Relaxed structures from a DFT study of the reaction H2S(g) → SH* + H* (dissociative adsorption) at two neighbouring rebonded atoms at a step's foot (bare Si and bare Si) on otherwise H-covered Si(001)-2×1 with rebonded SB steps

They can include metastable forms and reference structures, such as a clean host or a free molecule. Learned potentials proposed many of the starting structures, and made any amorphous part.

A slab (H92SSi204), relaxed in r2SCAN+rVV10 with the first 128 atoms held:
297
Lattice="15.3748 0 0 0 30.7495 0 0 0 25" pbc="T T F"
H 1.922 0.789 6
H 5.766 0.789 6
H 9.609 0.789 6
H 13.453 0.789 6
H 1.922 3.055 6
H 5.766 3.055 6
H 9.609 3.055 6
H 13.453 3.055 6
H 1.922 4.633 6
H 5.766 4.633 6
H 9.609 4.633 6
H 13.453 4.633 6
H 1.922 6.899 6
H 5.766 6.899 6
H 9.609 6.899 6
H 13.453 6.899 6
H 1.922 8.476 6
H 5.766 8.476 6
H 9.609 8.476 6
H 13.453 8.476 6
H 1.922 10.742 6
H 5.766 10.742 6
H 9.609 10.742 6
H 13.453 10.742 6
H 1.922 12.32 6
H 5.766 12.32 6
H 9.609 12.32 6
H 13.453 12.32 6
H 1.922 14.586 6
H 5.766 14.586 6
H 9.609 14.586 6
H 13.453 14.586 6
H 1.922 16.164 6
H 5.766 16.164 6
H 9.609 16.164 6
H 13.453 16.164 6
H 1.922 18.43 6
H 5.766 18.43 6
H 9.609 18.43 6
H 13.453 18.43 6
H 1.922 20.007 6
H 5.766 20.007 6
H 9.609 20.007 6
H 13.453 20.007 6
H 1.922 22.273 6
H 5.766 22.273 6
H 9.609 22.273 6
H 13.453 22.273 6
H 1.922 23.851 6
H 5.766 23.851 6
H 9.609 23.851 6
H 13.453 23.851 6
H 1.922 26.117 6
H 5.766 26.117 6
H 9.609 26.117 6
H 13.453 26.117 6
H 1.922 27.695 6
H 5.766 27.695 6
H 9.609 27.695 6
H 13.453 27.695 6
H 1.922 29.961 6
H 5.766 29.961 6
H 9.609 29.961 6
H 13.453 29.961 6
Si 1.922 1.922 6.968
Si 5.766 1.922 6.968
Si 9.609 1.922 6.968
Si 13.453 1.922 6.968
Si 1.922 5.766 6.968
Si 5.766 5.766 6.968
Si 9.609 5.766 6.968
Si 13.453 5.766 6.968
Si 1.922 9.609 6.968
Si 5.766 9.609 6.968
Si 9.609 9.609 6.968
Si 13.453 9.609 6.968
Si 1.922 13.453 6.968
Si 5.766 13.453 6.968
Si 9.609 13.453 6.968
Si 13.453 13.453 6.968
Si 1.922 17.297 6.968
Si 5.766 17.297 6.968
Si 9.609 17.297 6.968
Si 13.453 17.297 6.968
Si 1.922 21.14 6.968
Si 5.766 21.14 6.968
Si 9.609 21.14 6.968
Si 13.453 21.14 6.968
Si 1.922 24.984 6.968
Si 5.766 24.984 6.968
Si 9.609 24.984 6.968
Si 13.453 24.984 6.968
Si 1.922 28.828 6.968
Si 5.766 28.828 6.968
Si 9.609 28.828 6.968
Si 13.453 28.828 6.968
Si 0 1.922 8.327
Si 3.844 1.922 8.327
Si 7.687 1.922 8.327
Si 11.531 1.922 8.327
Si 0 5.766 8.327
Si 3.844 5.766 8.327
Si 7.687 5.766 8.327
Si 11.531 5.766 8.327
Si 0 9.609 8.327
Si 3.844 9.609 8.327
Si 7.687 9.609 8.327
Si 11.531 9.609 8.327
Si 0 13.453 8.327
Si 3.844 13.453 8.327
Si 7.687 13.453 8.327
Si 11.531 13.453 8.327
Si 0 17.297 8.327
Si 3.844 17.297 8.327
Si 7.687 17.297 8.327
Si 11.531 17.297 8.327
Si 0 21.14 8.327
Si 3.844 21.14 8.327
Si 7.687 21.14 8.327
Si 11.531 21.14 8.327
Si 0 24.984 8.327
Si 3.844 24.984 8.327
Si 7.687 24.984 8.327
Si 11.531 24.984 8.327
Si 0 28.828 8.327
Si 3.844 28.828 8.327
Si 7.687 28.828 8.327
Si 11.531 28.828 8.327
Si 0.002 3.844 9.63
Si 3.845 3.844 9.629
Si 7.686 3.844 9.629
Si 11.529 3.844 9.63
Si 3.877 11.525 9.623
Si 7.653 11.528 9.613
Si 11.541 11.528 9.611
Si 15.364 11.524 9.617
Si 3.863 26.91 9.615
Si 7.668 26.911 9.616
Si 11.55 26.911 9.616
Si 15.355 26.91 9.616
Si 3.874 15.379 9.67
Si 7.659 15.38 9.669
Si 11.552 15.38 9.669
Si 15.354 15.38 9.669
Si 3.877 19.218 9.71
Si 7.654 19.218 9.71
Si 11.563 19.218 9.711
Si 15.342 19.218 9.711
Si 3.869 23.056 9.668
Si 7.662 23.056 9.668
Si 11.556 23.056 9.669
Si 15.35 23.056 9.669
Si 0.008 7.716 9.789
Si 3.857 7.721 9.801
Si 7.674 7.716 9.793
Si 11.523 7.718 9.79
Si 3.846 30.719 9.794
Si 7.685 30.719 9.795
Si 11.533 30.719 9.795
Si 15.373 30.719 9.795
Si 1.924 3.843 10.945
Si 5.766 3.848 10.947
Si 9.608 3.846 10.944
Si 13.453 3.839 10.942
Si 1.93 11.493 10.872
Si 9.598 11.504 10.857
Si 13.448 11.589 10.946
Si 1.922 26.939 10.869
Si 9.609 26.94 10.869
Si 5.772 11.559 10.983
Si 1.926 15.377 10.954
Si 9.606 15.379 10.953
Si 1.923 19.216 11.006
Si 9.608 19.217 11.006
Si 1.922 23.055 10.953
Si 9.609 23.056 10.953
Si 5.765 26.857 10.958
Si 13.453 26.857 10.958
Si 5.768 15.411 11.082
Si 13.453 15.434 11.067
Si 5.765 23.008 11.073
Si 13.453 23.008 11.073
Si 1.927 7.759 11.234
Si 9.6 7.77 11.226
Si 13.453 7.759 11.221
Si 5.765 19.215 11.173
Si 13.452 19.218 11.174
Si 1.922 30.679 11.235
Si 5.766 30.66 11.246
Si 9.609 30.68 11.235
Si 13.452 30.658 11.246
Si 5.77 7.808 11.267
Si 1.936 13.389 12.165
Si 9.572 13.392 12.161
Si 1.922 25.042 12.161
Si 9.609 25.043 12.161
Si 13.464 13.476 12.333
Si 1.924 17.266 12.304
Si 9.603 17.268 12.303
Si 1.922 21.166 12.304
Si 9.608 21.167 12.304
Si 5.766 24.966 12.337
Si 13.453 24.966 12.338
Si 1.924 2.01 12.429
Si 5.766 2.005 12.426
Si 9.607 2.012 12.429
Si 13.453 2.004 12.429
Si 1.926 5.679 12.427
Si 5.766 5.695 12.421
Si 9.6 5.688 12.42
Si 13.457 5.68 12.422
Si 5.791 13.454 12.353
Si 1.941 9.846 12.531
Si 9.441 9.859 12.507
Si 13.48 9.855 12.53
Si 1.922 28.587 12.526
Si 9.609 28.588 12.526
Si 5.863 9.894 12.616
Si 5.767 17.266 12.552
Si 13.453 17.272 12.558
Si 5.766 21.162 12.554
Si 13.453 21.164 12.556
Si 5.765 28.557 12.559
Si 13.453 28.556 12.56
Si 11.447 10.68 13.469
Si 11.461 13.181 13.535
Si 0 2.638 13.642
Si 3.847 2.641 13.642
Si 7.684 2.642 13.643
Si 11.531 2.642 13.643
Si 0.003 5.049 13.638
Si 3.851 5.052 13.64
Si 7.682 5.053 13.639
Si 11.527 5.056 13.627
Si 0.07 13.142 13.566
Si 3.796 13.12 13.569
Si 7.755 13.051 13.606
Si 0.063 25.302 13.567
Si 3.781 25.302 13.567
Si 7.749 25.302 13.567
Si 11.468 25.302 13.567
Si 0.031 10.644 13.731
Si 3.857 10.615 13.738
Si 0.024 27.801 13.737
Si 3.82 27.801 13.736
Si 7.711 27.801 13.736
Si 11.507 27.801 13.737
Si 0.118 17.181 13.803
Si 3.731 17.177 13.803
Si 7.8 17.172 13.806
Si 11.412 17.183 13.8
Si 0.116 21.255 13.803
Si 3.729 21.254 13.803
Si 7.802 21.254 13.804
Si 11.414 21.255 13.803
Si 7.725 10.503 14.088
Si 8.37 15.04 14.879
Si 0.721 15.072 14.903
Si 3.142 15.059 14.897
Si 10.789 15.08 14.906
Si 0.712 23.368 14.9
Si 3.133 23.368 14.9
Si 8.398 23.368 14.899
Si 10.818 23.368 14.9
H -0.001 2.116 15.042
H 3.845 2.114 15.04
H 7.687 2.115 15.04
H 11.531 2.129 15.045
H 3.845 5.576 15.039
H 7.692 5.579 15.038
H 11.531 5.595 15.026
H 15.369 5.579 15.036
Si 0.717 19.218 14.98
Si 3.131 19.215 14.979
Si 8.397 19.213 14.978
Si 10.812 19.218 14.981
H 0.002 10.141 15.142
H 0.04 28.293 15.146
H 3.804 28.293 15.146
H 7.727 28.293 15.146
H 11.491 28.293 15.146
H 3.795 10.142 15.153
H 11.053 8.611 15.49
S 11.247 9.925 15.727
H 12.572 9.759 15.951
H 0.231 15.066 16.315
H 3.617 15.069 16.313
H 7.914 15.071 16.304
H 11.298 15.053 16.311
H 0.228 23.369 16.314
H 3.616 23.368 16.313
H 7.914 23.369 16.313
H 11.302 23.369 16.314
H 0.223 19.217 16.39
H 3.623 19.218 16.39
H 7.907 19.219 16.389
H 11.307 19.217 16.39

A slab (H92SSi204), relaxed in r2SCAN+rVV10 with the first 128 atoms held:
297
Lattice="15.3748 0 0 0 30.7495 0 0 0 25" pbc="T T F"
H 1.922 0.789 6
H 5.766 0.789 6
H 9.609 0.789 6
H 13.453 0.789 6
H 1.922 3.055 6
H 5.766 3.055 6
H 9.609 3.055 6
H 13.453 3.055 6
H 1.922 4.633 6
H 5.766 4.633 6
H 9.609 4.633 6
H 13.453 4.633 6
H 1.922 6.899 6
H 5.766 6.899 6
H 9.609 6.899 6
H 13.453 6.899 6
H 1.922 8.476 6
H 5.766 8.476 6
H 9.609 8.476 6
H 13.453 8.476 6
H 1.922 10.742 6
H 5.766 10.742 6
H 9.609 10.742 6
H 13.453 10.742 6
H 1.922 12.32 6
H 5.766 12.32 6
H 9.609 12.32 6
H 13.453 12.32 6
H 1.922 14.586 6
H 5.766 14.586 6
H 9.609 14.586 6
H 13.453 14.586 6
H 1.922 16.164 6
H 5.766 16.164 6
H 9.609 16.164 6
H 13.453 16.164 6
H 1.922 18.43 6
H 5.766 18.43 6
H 9.609 18.43 6
H 13.453 18.43 6
H 1.922 20.007 6
H 5.766 20.007 6
H 9.609 20.007 6
H 13.453 20.007 6
H 1.922 22.273 6
H 5.766 22.273 6
H 9.609 22.273 6
H 13.453 22.273 6
H 1.922 23.851 6
H 5.766 23.851 6
H 9.609 23.851 6
H 13.453 23.851 6
H 1.922 26.117 6
H 5.766 26.117 6
H 9.609 26.117 6
H 13.453 26.117 6
H 1.922 27.695 6
H 5.766 27.695 6
H 9.609 27.695 6
H 13.453 27.695 6
H 1.922 29.961 6
H 5.766 29.961 6
H 9.609 29.961 6
H 13.453 29.961 6
Si 1.922 1.922 6.968
Si 5.766 1.922 6.968
Si 9.609 1.922 6.968
Si 13.453 1.922 6.968
Si 1.922 5.766 6.968
Si 5.766 5.766 6.968
Si 9.609 5.766 6.968
Si 13.453 5.766 6.968
Si 1.922 9.609 6.968
Si 5.766 9.609 6.968
Si 9.609 9.609 6.968
Si 13.453 9.609 6.968
Si 1.922 13.453 6.968
Si 5.766 13.453 6.968
Si 9.609 13.453 6.968
Si 13.453 13.453 6.968
Si 1.922 17.297 6.968
Si 5.766 17.297 6.968
Si 9.609 17.297 6.968
Si 13.453 17.297 6.968
Si 1.922 21.14 6.968
Si 5.766 21.14 6.968
Si 9.609 21.14 6.968
Si 13.453 21.14 6.968
Si 1.922 24.984 6.968
Si 5.766 24.984 6.968
Si 9.609 24.984 6.968
Si 13.453 24.984 6.968
Si 1.922 28.828 6.968
Si 5.766 28.828 6.968
Si 9.609 28.828 6.968
Si 13.453 28.828 6.968
Si 0 1.922 8.327
Si 3.844 1.922 8.327
Si 7.687 1.922 8.327
Si 11.531 1.922 8.327
Si 0 5.766 8.327
Si 3.844 5.766 8.327
Si 7.687 5.766 8.327
Si 11.531 5.766 8.327
Si 0 9.609 8.327
Si 3.844 9.609 8.327
Si 7.687 9.609 8.327
Si 11.531 9.609 8.327
Si 0 13.453 8.327
Si 3.844 13.453 8.327
Si 7.687 13.453 8.327
Si 11.531 13.453 8.327
Si 0 17.297 8.327
Si 3.844 17.297 8.327
Si 7.687 17.297 8.327
Si 11.531 17.297 8.327
Si 0 21.14 8.327
Si 3.844 21.14 8.327
Si 7.687 21.14 8.327
Si 11.531 21.14 8.327
Si 0 24.984 8.327
Si 3.844 24.984 8.327
Si 7.687 24.984 8.327
Si 11.531 24.984 8.327
Si 0 28.828 8.327
Si 3.844 28.828 8.327
Si 7.687 28.828 8.327
Si 11.531 28.828 8.327
Si -0.001 3.844 9.629
Si 3.842 3.844 9.63
Si 7.689 3.844 9.629
Si 11.533 3.844 9.629
Si 3.856 11.524 9.618
Si 7.678 11.528 9.611
Si 11.566 11.529 9.612
Si 15.342 11.526 9.623
Si 3.863 26.91 9.616
Si 7.668 26.911 9.616
Si 11.551 26.911 9.616
Si 15.355 26.91 9.615
Si 3.864 15.38 9.669
Si 7.666 15.38 9.668
Si 11.56 15.38 9.669
Si 15.345 15.379 9.67
Si 3.876 19.218 9.711
Si 7.656 19.218 9.711
Si 11.565 19.218 9.71
Si 15.341 19.218 9.71
Si 3.869 23.056 9.669
Si 7.663 23.056 9.669
Si 11.556 23.056 9.668
Si 15.35 23.056 9.668
Si 3.836 7.716 9.79
Si 7.695 7.718 9.791
Si 11.544 7.716 9.794
Si 15.361 7.721 9.801
Si 3.846 30.719 9.795
Si 7.686 30.719 9.795
Si 11.533 30.719 9.795
Si 15.372 30.719 9.794
Si 1.92 3.843 10.944
Si 5.766 3.839 10.942
Si 9.611 3.846 10.944
Si 13.453 3.848 10.947
Si 1.914 11.494 10.871
Si 9.622 11.504 10.856
Si 5.772 11.587 10.949
Si 1.922 26.939 10.869
Si 9.609 26.94 10.869
Si 13.447 11.558 10.984
Si 1.918 15.377 10.953
Si 9.613 15.379 10.953
Si 1.921 19.217 11.006
Si 9.61 19.217 11.006
Si 1.922 23.055 10.953
Si 9.61 23.056 10.953
Si 5.766 26.857 10.958
Si 13.453 26.857 10.958
Si 5.765 15.433 11.067
Si 13.451 15.411 11.082
Si 5.766 23.008 11.073
Si 13.453 23.008 11.073
Si 1.916 7.759 11.234
Si 5.765 7.758 11.222
Si 9.618 7.771 11.226
Si 5.766 19.218 11.174
Si 13.453 19.215 11.173
Si 1.921 30.678 11.235
Si 5.766 30.658 11.246
Si 9.609 30.68 11.235
Si 13.453 30.66 11.246
Si 13.447 7.808 11.267
Si 1.907 13.39 12.164
Si 9.647 13.393 12.159
Si 1.922 25.042 12.161
Si 9.61 25.043 12.161
Si 5.755 13.475 12.334
Si 1.919 17.266 12.304
Si 9.615 17.267 12.303
Si 1.922 21.166 12.304
Si 9.61 21.167 12.304
Si 5.766 24.966 12.338
Si 13.453 24.966 12.337
Si 1.92 2.009 12.429
Si 5.766 2.003 12.429
Si 9.611 2.012 12.429
Si 13.453 2.005 12.425
Si 1.917 5.679 12.427
Si 5.762 5.68 12.423
Si 9.618 5.688 12.42
Si 13.452 5.696 12.42
Si 13.427 13.454 12.353
Si 1.9 9.846 12.53
Si 5.737 9.853 12.536
Si 9.777 9.861 12.506
Si 1.922 28.587 12.526
Si 9.609 28.588 12.526
Si 13.353 9.894 12.617
Si 5.765 17.271 12.558
Si 13.451 17.266 12.552
Si 5.766 21.163 12.556
Si 13.453 21.162 12.554
Si 5.766 28.556 12.56
Si 13.453 28.557 12.559
Si 7.773 10.681 13.471
Si 7.758 13.18 13.534
Si 3.844 2.637 13.642
Si 7.688 2.642 13.642
Si 11.534 2.642 13.642
Si 15.372 2.641 13.642
Si 3.841 5.048 13.638
Si 7.692 5.055 13.627
Si 11.537 5.053 13.639
Si 15.368 5.052 13.64
Si 0.047 13.12 13.569
Si 3.773 13.142 13.565
Si 11.463 13.051 13.606
Si 0.062 25.302 13.567
Si 3.781 25.302 13.567
Si 7.75 25.302 13.567
Si 11.469 25.302 13.567
Si 3.808 10.646 13.731
Si 15.36 10.615 13.737
Si 0.023 27.801 13.736
Si 3.82 27.801 13.737
Si 7.712 27.801 13.737
Si 11.508 27.801 13.736
Si 0.112 17.177 13.803
Si 3.726 17.181 13.803
Si 7.807 17.183 13.8
Si 11.419 17.172 13.806
Si 0.115 21.254 13.803
Si 3.728 21.255 13.803
Si 7.804 21.255 13.803
Si 11.417 21.254 13.804
Si 11.491 10.504 14.09
Si 10.849 15.039 14.879
Si 0.701 15.059 14.896
Si 3.122 15.071 14.903
Si 8.43 15.08 14.905
Si 0.711 23.368 14.9
Si 3.132 23.368 14.9
Si 8.4 23.368 14.9
Si 10.821 23.368 14.899
H -0.001 2.114 15.04
H 3.845 2.115 15.041
H 7.688 2.128 15.045
H 11.531 2.115 15.04
H -0.001 5.576 15.038
H 3.848 5.577 15.036
H 7.688 5.594 15.026
H 11.527 5.579 15.037
Si 0.712 19.215 14.979
Si 3.127 19.218 14.98
Si 8.407 19.218 14.981
Si 10.822 19.213 14.978
H 3.832 10.144 15.142
H 0.04 28.293 15.146
H 3.804 28.293 15.146
H 7.727 28.293 15.146
H 11.492 28.293 15.146
H 0.049 10.142 15.153
H 8.156 8.624 15.505
S 8.002 9.945 15.734
H 6.677 9.809 15.977
H 0.226 15.068 16.313
H 3.612 15.066 16.314
H 7.921 15.052 16.31
H 11.305 15.071 16.304
H 0.227 23.368 16.313
H 3.616 23.369 16.314
H 7.916 23.369 16.314
H 11.304 23.369 16.313
H 0.221 19.218 16.389
H 3.621 19.217 16.39
H 7.911 19.217 16.39
H 11.311 19.219 16.389

A slab (H92SSi204), relaxed in r2SCAN+rVV10 with the first 128 atoms held:
297
Lattice="15.3748 0 0 0 30.7495 0 0 0 25" pbc="T T F"
H 1.922 0.789 6
H 5.766 0.789 6
H 9.609 0.789 6
H 13.453 0.789 6
H 1.922 3.055 6
H 5.766 3.055 6
H 9.609 3.055 6
H 13.453 3.055 6
H 1.922 4.633 6
H 5.766 4.633 6
H 9.609 4.633 6
H 13.453 4.633 6
H 1.922 6.899 6
H 5.766 6.899 6
H 9.609 6.899 6
H 13.453 6.899 6
H 1.922 8.476 6
H 5.766 8.476 6
H 9.609 8.476 6
H 13.453 8.476 6
H 1.922 10.742 6
H 5.766 10.742 6
H 9.609 10.742 6
H 13.453 10.742 6
H 1.922 12.32 6
H 5.766 12.32 6
H 9.609 12.32 6
H 13.453 12.32 6
H 1.922 14.586 6
H 5.766 14.586 6
H 9.609 14.586 6
H 13.453 14.586 6
H 1.922 16.164 6
H 5.766 16.164 6
H 9.609 16.164 6
H 13.453 16.164 6
H 1.922 18.43 6
H 5.766 18.43 6
H 9.609 18.43 6
H 13.453 18.43 6
H 1.922 20.007 6
H 5.766 20.007 6
H 9.609 20.007 6
H 13.453 20.007 6
H 1.922 22.273 6
H 5.766 22.273 6
H 9.609 22.273 6
H 13.453 22.273 6
H 1.922 23.851 6
H 5.766 23.851 6
H 9.609 23.851 6
H 13.453 23.851 6
H 1.922 26.117 6
H 5.766 26.117 6
H 9.609 26.117 6
H 13.453 26.117 6
H 1.922 27.695 6
H 5.766 27.695 6
H 9.609 27.695 6
H 13.453 27.695 6
H 1.922 29.961 6
H 5.766 29.961 6
H 9.609 29.961 6
H 13.453 29.961 6
Si 1.922 1.922 6.968
Si 5.766 1.922 6.968
Si 9.609 1.922 6.968
Si 13.453 1.922 6.968
Si 1.922 5.766 6.968
Si 5.766 5.766 6.968
Si 9.609 5.766 6.968
Si 13.453 5.766 6.968
Si 1.922 9.609 6.968
Si 5.766 9.609 6.968
Si 9.609 9.609 6.968
Si 13.453 9.609 6.968
Si 1.922 13.453 6.968
Si 5.766 13.453 6.968
Si 9.609 13.453 6.968
Si 13.453 13.453 6.968
Si 1.922 17.297 6.968
Si 5.766 17.297 6.968
Si 9.609 17.297 6.968
Si 13.453 17.297 6.968
Si 1.922 21.14 6.968
Si 5.766 21.14 6.968
Si 9.609 21.14 6.968
Si 13.453 21.14 6.968
Si 1.922 24.984 6.968
Si 5.766 24.984 6.968
Si 9.609 24.984 6.968
Si 13.453 24.984 6.968
Si 1.922 28.828 6.968
Si 5.766 28.828 6.968
Si 9.609 28.828 6.968
Si 13.453 28.828 6.968
Si 0 1.922 8.327
Si 3.844 1.922 8.327
Si 7.687 1.922 8.327
Si 11.531 1.922 8.327
Si 0 5.766 8.327
Si 3.844 5.766 8.327
Si 7.687 5.766 8.327
Si 11.531 5.766 8.327
Si 0 9.609 8.327
Si 3.844 9.609 8.327
Si 7.687 9.609 8.327
Si 11.531 9.609 8.327
Si 0 13.453 8.327
Si 3.844 13.453 8.327
Si 7.687 13.453 8.327
Si 11.531 13.453 8.327
Si 0 17.297 8.327
Si 3.844 17.297 8.327
Si 7.687 17.297 8.327
Si 11.531 17.297 8.327
Si 0 21.14 8.327
Si 3.844 21.14 8.327
Si 7.687 21.14 8.327
Si 11.531 21.14 8.327
Si 0 24.984 8.327
Si 3.844 24.984 8.327
Si 7.687 24.984 8.327
Si 11.531 24.984 8.327
Si 0 28.828 8.327
Si 3.844 28.828 8.327
Si 7.687 28.828 8.327
Si 11.531 28.828 8.327
Si 0 3.843 9.63
Si 3.843 3.843 9.63
Si 7.687 3.843 9.63
Si 11.531 3.843 9.63
Si 3.862 11.527 9.614
Si 7.67 11.524 9.621
Si 11.548 11.524 9.621
Si 15.356 11.527 9.614
Si 3.863 26.911 9.616
Si 7.668 26.911 9.616
Si 11.551 26.911 9.616
Si 15.355 26.911 9.616
Si 3.868 15.381 9.667
Si 7.662 15.381 9.669
Si 11.556 15.381 9.669
Si 15.351 15.381 9.667
Si 3.877 19.218 9.711
Si 7.655 19.219 9.711
Si 11.564 19.219 9.711
Si 15.342 19.218 9.711
Si 3.869 23.057 9.669
Si 7.663 23.057 9.669
Si 11.556 23.057 9.669
Si 15.35 23.057 9.669
Si 0 7.717 9.792
Si 3.844 7.717 9.792
Si 7.685 7.717 9.793
Si 11.534 7.717 9.793
Si 3.846 30.719 9.795
Si 7.686 30.719 9.795
Si 11.533 30.719 9.795
Si 15.373 30.719 9.795
Si 1.922 3.843 10.944
Si 5.765 3.842 10.944
Si 9.609 3.841 10.943
Si 13.453 3.842 10.944
Si 1.922 11.498 10.867
Si 9.609 11.494 10.888
Si 1.922 26.94 10.869
Si 9.609 26.94 10.869
Si 5.766 11.582 10.957
Si 13.453 11.582 10.957
Si 1.922 15.382 10.953
Si 9.609 15.387 10.954
Si 1.922 19.219 11.006
Si 9.609 19.218 11.006
Si 1.922 23.056 10.953
Si 9.609 23.056 10.952
Si 5.766 26.857 10.958
Si 13.453 26.857 10.958
Si 5.764 15.433 11.071
Si 13.455 15.433 11.071
Si 5.766 23.009 11.073
Si 13.453 23.009 11.073
Si 1.922 7.757 11.234
Si 5.763 7.772 11.239
Si 9.609 7.75 11.232
Si 13.455 7.772 11.239
Si 5.766 19.219 11.174
Si 13.453 19.219 11.174
Si 1.922 30.679 11.234
Si 5.766 30.659 11.245
Si 9.609 30.679 11.235
Si 13.453 30.659 11.245
Si 1.922 13.394 12.16
Si 9.609 13.402 12.165
Si 1.922 25.043 12.161
Si 9.609 25.043 12.161
Si 5.759 13.475 12.334
Si 13.459 13.475 12.334
Si 1.922 17.27 12.304
Si 9.609 17.272 12.309
Si 1.922 21.168 12.304
Si 9.609 21.169 12.303
Si 5.766 24.967 12.338
Si 13.453 24.967 12.338
Si 1.922 2.009 12.428
Si 5.766 2.003 12.427
Si 9.609 2.009 12.43
Si 13.453 2.003 12.427
Si 1.922 5.677 12.428
Si 5.765 5.682 12.426
Si 9.609 5.673 12.427
Si 13.454 5.682 12.426
Si 1.922 9.849 12.522
Si 9.61 9.824 12.545
Si 1.922 28.588 12.525
Si 9.609 28.588 12.525
Si 5.755 9.868 12.55
Si 13.464 9.868 12.55
Si 5.768 17.274 12.558
Si 13.451 17.274 12.558
Si 5.766 21.165 12.556
Si 13.452 21.165 12.556
Si 5.766 28.557 12.56
Si 13.453 28.557 12.56
Si -0.001 2.638 13.642
Si 3.845 2.638 13.642
Si 7.686 2.639 13.642
Si 11.533 2.639 13.642
Si -0.001 5.049 13.642
Si 3.845 5.049 13.642
Si 7.685 5.05 13.641
Si 11.533 5.05 13.642
Si 0.064 13.134 13.567
Si 3.78 13.134 13.567
Si 7.744 13.156 13.561
Si 11.475 13.156 13.561
Si 0.062 25.303 13.567
Si 3.781 25.303 13.567
Si 7.75 25.303 13.567
Si 11.469 25.304 13.567
Si 0.026 10.635 13.734
Si 3.818 10.635 13.734
Si 7.696 10.656 13.681
Si 11.523 10.656 13.681
Si 0.024 27.802 13.737
Si 3.82 27.802 13.737
Si 7.711 27.802 13.736
Si 11.507 27.802 13.736
Si 0.115 17.181 13.803
Si 3.729 17.181 13.803
Si 7.804 17.181 13.81
Si 11.415 17.181 13.81
Si 0.115 21.256 13.803
Si 3.728 21.256 13.803
Si 7.803 21.258 13.804
Si 11.415 21.258 13.804
Si 0.712 15.068 14.901
Si 3.132 15.068 14.9
Si 8.4 15.069 14.915
Si 10.819 15.069 14.915
Si 0.712 23.369 14.9
Si 3.132 23.369 14.9
Si 8.399 23.371 14.9
Si 10.819 23.371 14.901
H 0 2.112 15.039
H 3.844 2.112 15.039
H 7.686 2.113 15.04
H 11.532 2.113 15.04
H -0.001 5.576 15.039
H 3.845 5.576 15.039
H 7.687 5.583 15.037
H 11.532 5.582 15.037
Si 0.715 19.219 14.98
Si 3.129 19.219 14.98
Si 8.402 19.221 14.981
Si 10.817 19.221 14.981
H 0.039 10.142 15.143
H 3.805 10.142 15.143
H 0.04 28.293 15.146
H 3.804 28.293 15.146
H 7.727 28.294 15.146
H 11.491 28.294 15.146
H 8.649 11.353 16.283
H 10.578 11.363 16.286
H 0.227 15.067 16.314
H 3.617 15.067 16.313
H 7.897 15.07 16.32
H 11.322 15.07 16.32
H 0.227 23.369 16.314
H 3.617 23.369 16.314
H 7.914 23.37 16.313
H 11.304 23.37 16.314
H 0.221 19.219 16.39
H 3.623 19.219 16.39
H 7.908 19.223 16.391
H 11.31 19.223 16.391
S 9.609 12.048 16.926
